Relaxed structures from a DFT study of the etch step (*Ge)2(*GeCl)SiCl + HCl(g) → (*Ge)2SiCl2 + *GeHCl (HCl breaking the Si-Ge dimer bond; Ge in place of three of the site's Si neighbours) on Si(100)-(2×1), with one Cl on each dimer atom

They can include metastable forms and reference structures, such as a clean host or a free molecule. Learned potentials proposed many of the starting structures, and made any amorphous part.

A slab (Cl9Ge3H17Si53), relaxed in r2SCAN+rVV10 with the first 32 atoms held:
82
Lattice="10.8715 0 0 0 10.8715 0 0 0 27.5" pbc="T T F"
H 0.805 0.805 6.004
H 6.24 0.804 6
H 1.913 1.913 6.004
H 7.35 1.914 6
H 3.523 3.523 6.004
H 8.958 3.522 6
H 4.63 4.63 6.004
H 10.068 4.632 6
H 0.804 6.24 6
H 6.241 6.241 6.004
H 1.914 7.35 6
H 7.348 7.348 6.004
H 3.522 8.958 6
H 8.959 8.959 6.004
H 4.632 10.068 6
H 10.066 10.066 6.004
Si 0 0 6.927
Si 5.436 0 6.927
Si 2.718 2.718 6.927
Si 8.154 2.718 6.927
Si 0 5.436 6.927
Si 5.436 5.436 6.927
Si 2.718 8.154 6.927
Si 8.154 8.154 6.927
Si 4.077 1.359 8.286
Si 9.513 1.359 8.286
Si 1.359 4.077 8.286
Si 6.795 4.077 8.286
Si 4.077 6.795 8.286
Si 9.513 6.795 8.286
Si 1.359 9.513 8.286
Si 6.795 9.513 8.286
Si 8.131 0.022 9.644
Si 5.459 2.695 9.644
Si 10.851 2.74 9.641
Si 8.172 5.416 9.642
Si 2.7 5.453 9.646
Si 0.02 8.134 9.641
Si 5.414 8.174 9.641
Si 2.738 10.853 9.642
Si 1.358 1.361 10.925
Si 4.081 4.072 10.931
Si 6.793 6.795 10.924
Si 9.511 9.514 10.924
Si 6.795 1.358 11.083
Si 9.512 4.077 11.071
Si 1.358 6.796 11.07
Si 4.077 9.514 11.071
Si 10.868 0.004 12.246
Si 2.726 2.706 12.249
Si 5.447 5.427 12.248
Si 8.149 8.157 12.246
Si 8.165 2.715 12.475
Si 10.856 5.451 12.458
Si 2.702 8.169 12.458
Si 5.439 10.86 12.476
Si 9.575 1.286 13.735
Si 3.993 1.384 13.721
Si 6.77 4.162 13.719
Si 9.45 6.869 13.719
Si 6.867 9.45 13.735
Si 1.285 9.575 13.719
Ge 1.4 4.013 13.765
Ge 4.141 6.754 13.764
Ge 4.935 3.22 14.939
Si 10.37 8.655 14.937
Si 8.66 10.364 14.945
Si 2.209 0.475 14.953
Si 0.488 2.171 14.98
Si 3.2 4.953 15.011
Si 7.677 5.945 14.952
Si 5.982 7.667 14.981
Cl 0.005 2.653 16.918
Cl 8.182 5.416 16.872
Cl 0.005 8.145 16.864
Cl 5.501 8.138 16.919
Cl 2.737 10.833 16.872
Cl 8.17 10.853 16.881
Cl 5.482 2.657 16.974
Cl 2.743 5.415 16.953
H 5.438 4.527 18.585
Cl 5.477 5.301 19.612

A slab (Cl9Ge3H17Si53), relaxed in r2SCAN+rVV10 with the first 32 atoms held:
82
Lattice="10.8715 0 0 0 10.8715 0 0 0 27.5" pbc="T T F"
H 0.805 0.805 6.004
H 6.24 0.804 6
H 1.913 1.913 6.004
H 7.35 1.914 6
H 3.523 3.523 6.004
H 8.958 3.522 6
H 4.63 4.63 6.004
H 10.068 4.632 6
H 0.804 6.24 6
H 6.241 6.241 6.004
H 1.914 7.35 6
H 7.348 7.348 6.004
H 3.522 8.958 6
H 8.959 8.959 6.004
H 4.632 10.068 6
H 10.066 10.066 6.004
Si 0 0 6.927
Si 5.436 0 6.927
Si 2.718 2.718 6.927
Si 8.154 2.718 6.927
Si 0 5.436 6.927
Si 5.436 5.436 6.927
Si 2.718 8.154 6.927
Si 8.154 8.154 6.927
Si 4.077 1.359 8.286
Si 9.513 1.359 8.286
Si 1.359 4.077 8.286
Si 6.795 4.077 8.286
Si 4.077 6.795 8.286
Si 9.513 6.795 8.286
Si 1.359 9.513 8.286
Si 6.795 9.513 8.286
Si 8.131 0.023 9.644
Si 5.459 2.695 9.644
Si 10.851 2.74 9.641
Si 8.173 5.416 9.642
Si 2.7 5.454 9.646
Si 0.02 8.134 9.641
Si 5.414 8.174 9.641
Si 2.738 10.853 9.642
Si 1.359 1.361 10.924
Si 4.082 4.072 10.931
Si 6.793 6.795 10.925
Si 9.511 9.514 10.924
Si 6.795 1.359 11.083
Si 9.511 4.077 11.071
Si 1.358 6.796 11.07
Si 4.077 9.513 11.071
Si 10.868 0.005 12.246
Si 2.727 2.707 12.248
Si 5.447 5.427 12.249
Si 8.149 8.157 12.246
Si 8.165 2.715 12.476
Si 10.856 5.451 12.458
Si 2.702 8.169 12.458
Si 5.439 10.86 12.475
Si 9.576 1.286 13.734
Si 3.992 1.383 13.719
Si 6.769 4.161 13.721
Si 9.449 6.869 13.719
Si 6.868 9.45 13.734
Si 1.284 9.575 13.719
Ge 1.399 4.013 13.763
Ge 4.14 6.754 13.764
Ge 4.933 3.218 14.939
Si 10.37 8.655 14.937
Si 8.661 10.365 14.945
Si 2.208 0.476 14.951
Si 0.487 2.172 14.98
Si 3.2 4.952 15.011
Si 7.678 5.944 14.953
Si 5.982 7.666 14.979
Cl 0.015 2.652 16.918
Cl 8.191 5.419 16.873
Cl 0.009 8.147 16.864
Cl 5.499 8.149 16.917
Cl 2.737 10.845 16.872
Cl 8.171 10.856 16.88
Cl 5.496 2.672 16.975
Cl 2.739 5.406 16.954
H 3.63 2.704 18.597
Cl 2.842 2.667 19.614

A slab (Cl9Ge3H17Si53), relaxed in r2SCAN+rVV10 with the first 32 atoms held:
82
Lattice="10.8715 0 0 0 10.8715 0 0 0 27.5" pbc="T T F"
H 0.805 0.805 6.004
H 6.24 0.804 6
H 1.913 1.913 6.004
H 7.35 1.914 6
H 3.523 3.523 6.004
H 8.958 3.522 6
H 4.63 4.63 6.004
H 10.068 4.632 6
H 0.804 6.24 6
H 6.241 6.241 6.004
H 7.348 7.348 6.004
H 1.914 7.35 6
H 3.522 8.958 6
H 8.959 8.959 6.004
H 4.632 10.068 6
H 10.066 10.066 6.004
Si 0 0 6.927
Si 5.436 0 6.927
Si 2.718 2.718 6.927
Si 8.154 2.718 6.927
Si 0 5.436 6.927
Si 5.436 5.436 6.927
Si 2.718 8.154 6.927
Si 8.154 8.154 6.927
Si 4.077 1.359 8.286
Si 9.513 1.359 8.286
Si 1.359 4.077 8.286
Si 6.795 4.077 8.286
Si 4.077 6.795 8.286
Si 9.513 6.795 8.286
Si 1.359 9.513 8.286
Si 6.795 9.513 8.286
Si 8.135 0.019 9.642
Si 5.458 2.697 9.642
Si 10.864 2.743 9.639
Si 8.166 5.426 9.637
Si 0.025 8.13 9.648
Si 5.411 8.162 9.639
Si 2.728 10.86 9.637
Si 2.699 5.456 9.657
Si 1.37 1.376 10.941
Si 4.084 4.07 10.94
Si 6.779 6.784 10.94
Si 9.514 9.512 10.926
Si 9.544 4.117 11.042
Si 4.037 9.482 11.042
Si 6.796 1.358 11.07
Si 1.359 6.795 11.095
Si 0.008 0.006 12.244
Si 8.148 8.147 12.244
Si 2.747 2.717 12.284
Si 5.438 5.407 12.283
Si 8.212 2.743 12.399
Si 5.411 10.814 12.399
Si 10.859 5.466 12.501
Si 2.688 8.166 12.501
Si 3.986 1.285 13.677
Si 9.583 1.332 13.677
Si 6.869 4.168 13.677
Si 6.822 9.443 13.677
Ge 1.416 4.006 13.806
Ge 4.148 6.738 13.806
Si 9.453 6.919 13.766
Si 1.236 9.573 13.767
Ge 5.239 2.916 14.848
Si 8.54 10.486 14.843
H 4.128 4.025 14.87
Si 2.195 0.464 14.971
Si 0.477 2.165 14.989
Si 7.691 5.96 14.971
Si 5.99 7.677 14.99
Si 10.219 8.807 14.974
Si 2.775 5.38 15.23
Cl 1.37 6.787 15.839
Cl 7.977 0.177 16.733
Cl 5.661 2.494 16.905
Cl 10.844 2.642 16.923
Cl 8.194 5.414 16.887
Cl 5.512 8.181 16.923
Cl 2.74 10.833 16.887
Cl 10.323 8.702 17.041
Cl 3.332 4.821 17.133
